Relaxed structures from a DFT study of Pb on Si's site at the 30° Shockley partial in Si (Fd-3m)

They can include metastable forms and reference structures, such as a clean host or a free molecule. Learned potentials proposed many of the starting structures, and made any amorphous part.

The defect in the perfect supercell (PbSi575, charge +2), relaxed in r2SCAN:
576
Lattice="20.0042 -18.8602 0 20.0042 18.8602 0 0 0 15.3993" pbc="T T T"
Si 20.004 -16.502 0
Si 22.226 -15.72 0.001
Si 15.558 -13.355 0
Si 22.223 -13.361 0.001
Si 17.78 -12.573 0.001
Si 24.445 -12.579 0.002
Si 11.113 -10.214 -0.001
Si 17.779 -10.215 -0.001
Si 24.442 -10.22 0.001
Si 13.335 -9.431 0
Si 20.001 -9.432 0.001
Si 26.663 -9.437 0.003
Si 13.335 -7.072 -0.001
Si 19.999 -7.073 -0.001
Si 26.63 -7.074 0.02
Si 8.892 -6.288 0
Si 15.556 -6.289 0
Si 22.219 -6.289 0.001
Si 28.84 -6.292 0.028
Si 8.892 -3.929 -0.001
Si 15.558 -3.929 -0.001
Si 22.224 -3.93 0
Si 35.563 -3.927 0.004
Si 4.446 -3.146 0.001
Si 11.114 -3.146 0
Si 17.78 -3.147 0
Si 24.445 -3.145 0.001
Si 31.101 -3.099 0.026
Si 4.446 -0.787 0
Si 11.115 -0.786 -0.001
Si 17.783 -0.788 -0.001
Si 24.448 -0.786 -0.001
Si 37.788 -0.783 0
Si 31.106 -0.749 0.017
Si 0.002 -0.002 0.002
Si 6.668 -0.004 0.001
Si 13.336 -0.003 0
Si 20.004 -0.003 0
Si 26.669 0 0.001
Si 33.341 0.006 0.002
Si 6.667 2.355 0
Si 13.337 2.356 0
Si 20.005 2.356 0
Si 26.671 2.359 -0.001
Si 33.341 2.365 0.001
Si 8.89 3.137 0.002
Si 15.561 3.136 0
Si 22.227 3.141 0.001
Si 28.891 3.147 0.001
Si 35.564 3.146 0.001
Si 8.889 5.496 0.001
Si 15.563 5.495 0.001
Si 22.229 5.5 -0.001
Si 28.894 5.506 -0.001
Si 11.113 6.282 0.002
Si 17.784 6.281 0.002
Si 24.45 6.285 0
Si 31.116 6.286 0
Si 11.111 8.643 0.004
Si 17.787 8.641 0.002
Si 24.452 8.644 -0.001
Si 13.354 9.38 0.031
Si 20.008 9.427 0.001
Si 26.673 9.43 0
Si 20.012 11.786 0
Si 26.675 11.789 -0.001
Si 15.61 12.569 0.03
Si 22.232 12.571 0
Si 22.229 14.93 -0.001
Si 17.783 15.715 0.001
Si 13.444 11.712 0.175
Si 18.892 -15.718 1.926
Si 18.89 -13.359 1.925
Si 25.559 -13.361 1.925
Si 14.446 -12.573 1.926
Si 21.112 -12.577 1.926
Si 14.446 -10.214 1.924
Si 21.11 -10.218 1.925
Si 27.779 -10.219 1.925
Si 10.002 -9.431 1.925
Si 16.668 -9.431 1.926
Si 23.331 -9.434 1.928
Si 10.003 -7.072 1.923
Si 16.667 -7.072 1.924
Si 23.316 -7.075 1.932
Si 30.005 -7.079 1.923
Si 12.224 -6.288 1.924
Si 18.888 -6.29 1.926
Si 25.53 -6.289 1.94
Si 5.558 -3.929 1.924
Si 12.225 -3.929 1.924
Si 18.892 -3.931 1.924
Si 25.556 -3.929 1.926
Si 32.234 -3.927 1.924
Si 7.78 -3.146 1.925
Si 14.447 -3.146 1.925
Si 21.113 -3.146 1.926
Si 27.78 -3.145 1.925
Si 34.454 -3.142 1.929
Si 1.114 -0.785 1.925
Si 7.78 -0.787 1.925
Si 14.448 -0.787 1.924
Si 21.115 -0.787 1.924
Si 27.78 -0.783 1.926
Si 34.452 -0.782 1.925
Si 3.336 -0.002 1.926
Si 10.002 -0.005 1.926
Si 16.671 -0.005 1.925
Si 23.337 -0.002 1.925
Si 29.995 0.022 1.939
Si 36.675 0 1.926
Si 3.334 2.357 1.925
Si 10.002 2.354 1.926
Si 16.673 2.353 1.924
Si 23.338 2.357 1.924
Si 30.001 2.376 1.931
Si 36.674 2.359 1.925
Si 5.556 3.14 1.926
Si 12.224 3.137 1.926
Si 18.894 3.139 1.926
Si 25.559 3.142 1.925
Si 32.227 3.147 1.927
Si 12.226 5.496 1.926
Si 18.896 5.498 1.925
Si 25.561 5.501 1.924
Si 32.228 5.506 1.925
Si 7.777 6.282 1.926
Si 14.457 6.256 1.939
Si 21.117 6.284 1.926
Si 27.782 6.288 1.925
Si 14.464 8.606 1.946
Si 21.12 8.643 1.925
Si 27.784 8.646 1.924
Si 9.998 9.423 1.93
Si 16.678 9.423 1.93
Si 23.341 9.428 1.926
Si 16.712 11.785 1.945
Si 23.343 11.787 1.924
Si 18.924 12.571 1.939
Si 25.564 12.573 1.925
Si 18.898 14.931 1.926
Si 21.119 15.716 1.926
Si 32.23 -6.291 1.972
Si 20.004 -16.503 3.849
Si 15.557 -13.358 3.849
Si 22.225 -13.36 3.85
Si 11.113 -10.213 3.849
Si 17.778 -10.216 3.85
Si 24.446 -10.217 3.85
Si 13.334 -7.072 3.849
Si 26.666 -7.074 3.85
Si 8.893 -6.288 3.849
Si 15.554 -6.288 3.849
Si 28.891 -6.29 3.849
Si 8.892 -3.929 3.849
Si 15.558 -3.929 3.849
Si 22.224 -3.93 3.85
Si 28.894 -3.93 3.848
Si 17.78 -3.148 3.85
Si 31.116 -3.143 3.849
Si 4.448 -0.786 3.85
Si 11.115 -0.787 3.85
Si 17.783 -0.79 3.848
Si 31.116 -0.782 3.849
Si 37.787 -0.785 3.849
Si 20.003 -0.003 3.85
Si 6.669 2.357 3.85
Si 20.006 2.355 3.849
Si 26.671 2.359 3.85
Si 33.339 2.36 3.85
Si 22.227 3.141 3.85
Si 8.891 5.499 3.85
Si 22.229 5.499 3.849
Si 24.45 6.285 3.85
Si 24.453 8.644 3.849
Si 26.673 9.431 3.849
Si 26.677 11.789 3.847
Si 22.232 14.931 3.85
Si 22.226 -15.719 3.851
Si 17.779 -12.575 3.851
Si 24.447 -12.576 3.851
Si 13.334 -9.431 3.85
Si 19.999 -9.433 3.851
Si 26.668 -9.433 3.851
Si 19.994 -7.074 3.852
Si 22.212 -6.289 3.856
Si 35.567 -3.93 3.851
Si 4.448 -3.144 3.851
Si 11.114 -3.146 3.85
Si 24.446 -3.144 3.852
Si 24.447 -0.785 3.85
Si 0.001 -0.002 3.85
Si 6.669 -0.002 3.851
Si 13.336 -0.005 3.85
Si 26.668 -0.001 3.851
Si 33.339 0 3.851
Si 13.338 2.354 3.85
Si 8.891 3.14 3.851
Si 15.563 3.127 3.855
Si 35.561 3.143 3.85
Si 28.889 3.152 3.855
Si 15.569 5.482 3.859
Si 28.892 5.509 3.851
Si 11.114 6.281 3.852
Si 17.786 6.279 3.853
Si 31.116 6.288 3.851
Si 11.115 8.641 3.851
Si 17.789 8.639 3.852
Si 13.339 9.421 3.854
Si 20.011 9.426 3.853
Si 13.341 11.784 3.874
Si 20.026 11.785 3.858
Si 15.566 12.571 3.853
Si 22.243 12.572 3.855
Si 17.785 15.715 3.851
Si 18.892 -15.718 5.775
Si 18.891 -13.359 5.774
Si 25.56 -13.36 5.774
Si 14.445 -12.574 5.775
Si 21.113 -12.576 5.775
Si 14.445 -10.215 5.774
Si 21.112 -10.217 5.774
Si 27.782 -10.217 5.774
Si 10.001 -9.43 5.775
Si 16.666 -9.432 5.775
Si 23.334 -9.433 5.775
Si 10.003 -7.071 5.774
Si 16.662 -7.073 5.774
Si 23.333 -7.074 5.774
Si 30.004 -7.074 5.774
Si 12.224 -6.288 5.775
Si 18.881 -6.289 5.775
Si 25.556 -6.289 5.775
Si 32.227 -6.289 5.775
Si 5.56 -3.928 5.774
Si 12.225 -3.929 5.774
Si 18.89 -3.93 5.774
Si 25.559 -3.93 5.774
Si 32.229 -3.928 5.773
Si 7.781 -3.145 5.775
Si 14.446 -3.147 5.775
Si 21.112 -3.145 5.775
Si 27.782 -3.146 5.775
Si 34.452 -3.145 5.775
Si 1.113 -0.786 5.774
Si 7.782 -0.786 5.774
Si 14.448 -0.788 5.774
Si 21.114 -0.786 5.774
Si 27.782 -0.786 5.774
Si 34.452 -0.785 5.774
Si 3.335 -0.002 5.775
Si 10.003 -0.003 5.775
Si 16.672 -0.012 5.776
Si 23.335 -0.001 5.775
Si 30.004 0.001 5.774
Si 36.674 -0.001 5.775
Si 16.677 2.344 5.775
Si 3.334 2.357 5.774
Si 10.003 2.356 5.774
Si 23.337 2.358 5.774
Si 30.004 2.361 5.774
Si 36.674 2.358 5.774
Si 5.556 3.141 5.775
Si 12.226 3.138 5.776
Si 18.895 3.137 5.776
Si 25.558 3.143 5.775
Si 32.227 3.144 5.775
Si 12.227 5.497 5.775
Si 18.899 5.496 5.775
Si 25.561 5.502 5.774
Si 32.227 5.503 5.774
Si 7.778 6.283 5.775
Si 14.451 6.276 5.776
Si 21.12 6.282 5.776
Si 27.78 6.293 5.775
Si 14.452 8.637 5.775
Si 21.123 8.64 5.774
Si 27.783 8.65 5.774
Si 10.001 9.426 5.775
Si 16.674 9.426 5.776
Si 23.344 9.428 5.775
Si 16.68 11.787 5.774
Si 23.355 11.787 5.774
Si 18.902 12.571 5.775
Si 25.572 12.573 5.775
Si 18.898 14.931 5.774
Si 21.119 15.716 5.775
Si 20.004 -16.502 7.699
Si 22.226 -15.719 7.7
Si 15.557 -13.358 7.698
Si 22.225 -13.36 7.699
Si 17.779 -12.575 7.699
Si 24.448 -12.576 7.7
Si 11.113 -10.213 7.699
Si 17.778 -10.216 7.698
Si 24.446 -10.217 7.699
Si 13.334 -9.43 7.7
Si 19.999 -9.433 7.699
Si 26.668 -9.433 7.7
Si 13.334 -7.071 7.699
Si 19.994 -7.074 7.696
Si 26.666 -7.074 7.699
Si 8.893 -6.288 7.701
Si 15.554 -6.288 7.701
Si 22.212 -6.289 7.694
Si 28.891 -6.29 7.701
Si 8.892 -3.929 7.699
Si 15.558 -3.929 7.699
Si 22.224 -3.93 7.698
Si 28.894 -3.93 7.7
Si 35.567 -3.929 7.697
Si 4.448 -3.144 7.7
Si 11.114 -3.146 7.7
Si 17.78 -3.148 7.701
Si 24.446 -3.144 7.698
Si 31.116 -3.143 7.7
Si 4.448 -0.785 7.699
Si 11.115 -0.787 7.699
Si 17.783 -0.79 7.701
Si 24.447 -0.785 7.697
Si 31.116 -0.781 7.698
Si 37.787 -0.785 7.698
Si 0.001 -0.001 7.7
Si 6.67 -0.002 7.7
Si 13.336 -0.005 7.7
Si 20.003 -0.003 7.701
Si 26.668 -0.001 7.698
Si 33.339 0.001 7.699
Si 6.669 2.357 7.699
Si 13.338 2.354 7.699
Si 20.006 2.355 7.7
Si 26.671 2.359 7.698
Si 33.339 2.361 7.698
Si 8.891 3.14 7.7
Si 15.563 3.128 7.697
Si 22.227 3.141 7.701
Si 35.561 3.143 7.699
Si 28.889 3.153 7.694
Si 8.891 5.499 7.699
Si 15.568 5.484 7.692
Si 22.23 5.499 7.7
Si 28.892 5.51 7.696
Si 11.114 6.281 7.7
Si 17.786 6.28 7.699
Si 24.45 6.285 7.701
Si 31.116 6.288 7.699
Si 11.115 8.641 7.697
Si 17.79 8.64 7.697
Si 24.453 8.644 7.7
Si 13.339 9.422 7.699
Si 20.011 9.426 7.699
Si 26.673 9.431 7.701
Si 13.341 11.785 7.674
Si 20.027 11.785 7.69
Si 26.677 11.789 7.701
Si 15.566 12.571 7.698
Si 22.243 12.572 7.696
Si 22.232 14.931 7.698
Si 17.785 15.715 7.699
Si 18.892 -15.718 9.624
Si 18.89 -13.359 9.623
Si 25.559 -13.361 9.624
Si 14.446 -12.572 9.624
Si 21.112 -12.576 9.624
Si 14.446 -10.213 9.623
Si 21.111 -10.218 9.623
Si 27.779 -10.219 9.623
Si 10.002 -9.431 9.625
Si 16.668 -9.431 9.624
Si 23.331 -9.434 9.623
Si 10.004 -7.071 9.625
Si 16.667 -7.072 9.624
Si 23.316 -7.075 9.616
Si 30.005 -7.078 9.625
Si 12.224 -6.288 9.626
Si 18.889 -6.289 9.625
Si 25.53 -6.289 9.61
Si 32.23 -6.291 9.579
Si 5.559 -3.929 9.624
Si 12.225 -3.929 9.624
Si 18.892 -3.931 9.624
Si 25.556 -3.929 9.622
Si 32.234 -3.926 9.623
Si 7.78 -3.146 9.625
Si 14.447 -3.146 9.625
Si 21.113 -3.146 9.624
Si 27.78 -3.144 9.624
Si 34.454 -3.141 9.621
Si 1.115 -0.785 9.623
Si 7.78 -0.787 9.624
Si 14.448 -0.786 9.625
Si 21.115 -0.787 9.624
Si 27.78 -0.783 9.622
Si 34.452 -0.781 9.622
Si 3.336 -0.001 9.624
Si 10.002 -0.004 9.625
Si 16.671 -0.005 9.626
Si 23.337 -0.002 9.625
Si 29.995 0.024 9.61
Si 36.675 0 9.624
Si 3.334 2.357 9.623
Si 10.002 2.354 9.624
Si 16.673 2.354 9.625
Si 23.339 2.357 9.624
Si 30 2.378 9.616
Si 36.674 2.36 9.623
Si 5.556 3.14 9.625
Si 12.225 3.137 9.625
Si 18.894 3.139 9.626
Si 25.56 3.142 9.624
Si 32.227 3.147 9.623
Si 12.226 5.496 9.623
Si 18.896 5.498 9.624
Si 25.562 5.502 9.624
Si 32.228 5.506 9.623
Si 7.778 6.282 9.625
Si 14.457 6.258 9.614
Si 21.117 6.284 9.626
Si 27.782 6.288 9.625
Si 14.463 8.609 9.605
Si 21.12 8.643 9.624
Si 27.784 8.647 9.624
Si 9.998 9.423 9.621
Si 16.678 9.423 9.622
Si 23.341 9.428 9.625
Si 16.713 11.786 9.602
Si 23.344 11.787 9.624
Si 18.924 12.572 9.612
Si 25.564 12.573 9.626
Si 18.899 14.931 9.622
Si 21.12 15.717 9.624
Si 13.444 11.714 11.372
Si 20.004 -16.502 11.548
Si 22.226 -15.72 11.549
Si 15.558 -13.355 11.548
Si 22.223 -13.361 11.548
Si 17.78 -12.573 11.549
Si 24.445 -12.579 11.549
Si 11.113 -10.214 11.549
Si 17.78 -10.214 11.548
Si 24.443 -10.219 11.547
Si 13.335 -9.431 11.55
Si 20.001 -9.432 11.55
Si 26.663 -9.437 11.548
Si 13.336 -7.072 11.549
Si 19.999 -7.073 11.549
Si 26.63 -7.074 11.528
Si 15.556 -6.289 11.55
Si 22.219 -6.289 11.549
Si 28.84 -6.291 11.523
Si 8.892 -3.929 11.549
Si 15.559 -3.929 11.549
Si 22.224 -3.93 11.548
Si 35.564 -3.927 11.544
Si 17.781 -3.147 11.55
Si 24.446 -3.145 11.549
Si 31.1 -3.096 11.523
Si 4.446 -0.786 11.549
Si 11.115 -0.786 11.549
Si 17.783 -0.788 11.549
Si 24.448 -0.786 11.548
Si 37.789 -0.783 11.547
Si 31.105 -0.746 11.528
Si 0.002 -0.001 11.549
Si 6.668 -0.004 11.55
Si 26.67 0 11.549
Si 33.341 0.006 11.547
Si 6.667 2.355 11.549
Si 13.337 2.357 11.549
Si 20.006 2.356 11.549
Si 26.671 2.36 11.548
Si 33.341 2.365 11.546
Si 8.89 3.138 11.549
Si 28.892 3.147 11.549
Si 35.564 3.147 11.549
Si 8.889 5.497 11.549
Si 15.563 5.495 11.549
Si 22.229 5.5 11.549
Si 28.894 5.506 11.549
Si 11.113 6.282 11.55
Si 24.45 6.285 11.55
Si 31.116 6.287 11.549
Si 11.111 8.644 11.545
Si 17.787 8.641 11.547
Si 24.452 8.644 11.549
Si 13.353 9.382 11.524
Si 20.009 9.427 11.55
Si 20.012 11.786 11.549
Si 26.675 11.789 11.549
Si 15.61 12.569 11.52
Si 22.229 14.931 11.549
Si 17.783 15.715 11.549
Si 8.892 -6.288 11.55
Si 28.89 -3.927 11.552
Si 4.447 -3.146 11.55
Si 11.114 -3.146 11.55
Si 13.336 -0.003 11.55
Si 20.004 -0.003 11.55
Si 15.561 3.136 11.551
Si 22.227 3.141 11.55
Si 17.784 6.282 11.55
Si 26.673 9.43 11.55
Si 22.232 12.571 11.551
Si 18.899 -15.709 13.475
Si 18.895 -13.352 13.473
Si 25.547 -13.375 13.474
Si 14.446 -12.574 13.475
Si 21.116 -12.572 13.475
Si 27.756 -10.251 13.474
Si 14.446 -10.214 13.473
Si 21.114 -10.214 13.474
Si 10.001 -9.431 13.475
Si 16.668 -9.432 13.475
Si 23.335 -9.432 13.475
Si 10.003 -7.072 13.474
Si 16.667 -7.072 13.474
Si 23.33 -7.072 13.474
Si 29.795 -7.146 13.473
Si 12.224 -6.288 13.475
Si 18.888 -6.289 13.475
Si 25.55 -6.289 13.475
Pb 32.227 -6.29 13.475
Si 5.559 -3.929 13.474
Si 12.225 -3.929 13.474
Si 18.892 -3.93 13.474
Si 25.555 -3.929 13.473
Si 32.229 -3.705 13.472
Si 7.78 -3.145 13.475
Si 14.447 -3.146 13.475
Si 21.113 -3.146 13.475
Si 27.776 -3.142 13.474
Si 34.483 -3.098 13.475
Si 1.11 -0.788 13.474
Si 7.781 -0.786 13.474
Si 14.448 -0.787 13.474
Si 21.115 -0.787 13.474
Si 27.781 -0.782 13.473
Si 34.475 -0.748 13.473
Si 3.332 -0.007 13.475
Si 10.003 -0.003 13.475
Si 16.671 -0.006 13.475
Si 23.337 -0.002 13.475
Si 30.002 0.006 13.474
Si 36.692 0.022 13.474
Si 3.329 2.351 13.474
Si 10.003 2.357 13.474
Si 16.673 2.353 13.474
Si 23.338 2.357 13.474
Si 30.003 2.365 13.473
Si 36.683 2.376 13.473
Si 5.55 3.13 13.475
Si 12.225 3.141 13.475
Si 18.894 3.139 13.475
Si 25.559 3.142 13.475
Si 32.227 3.144 13.474
Si 12.226 5.501 13.474
Si 18.896 5.499 13.474
Si 25.561 5.502 13.474
Si 32.228 5.504 13.473
Si 7.762 6.258 13.475
Si 14.45 6.281 13.476
Si 21.117 6.284 13.475
Si 27.782 6.288 13.475
Si 14.455 8.642 13.475
Si 21.119 8.643 13.474
Si 27.784 8.647 13.474
Si 9.966 9.381 13.475
Si 16.677 9.423 13.475
Si 23.34 9.428 13.475
Si 16.675 11.781 13.474
Si 23.344 11.787 13.474
Si 18.896 12.57 13.475
Si 25.564 12.572 13.475
Si 18.893 14.929 13.474
Si 21.115 15.713 13.475
Si 28.89 -3.928 15.395
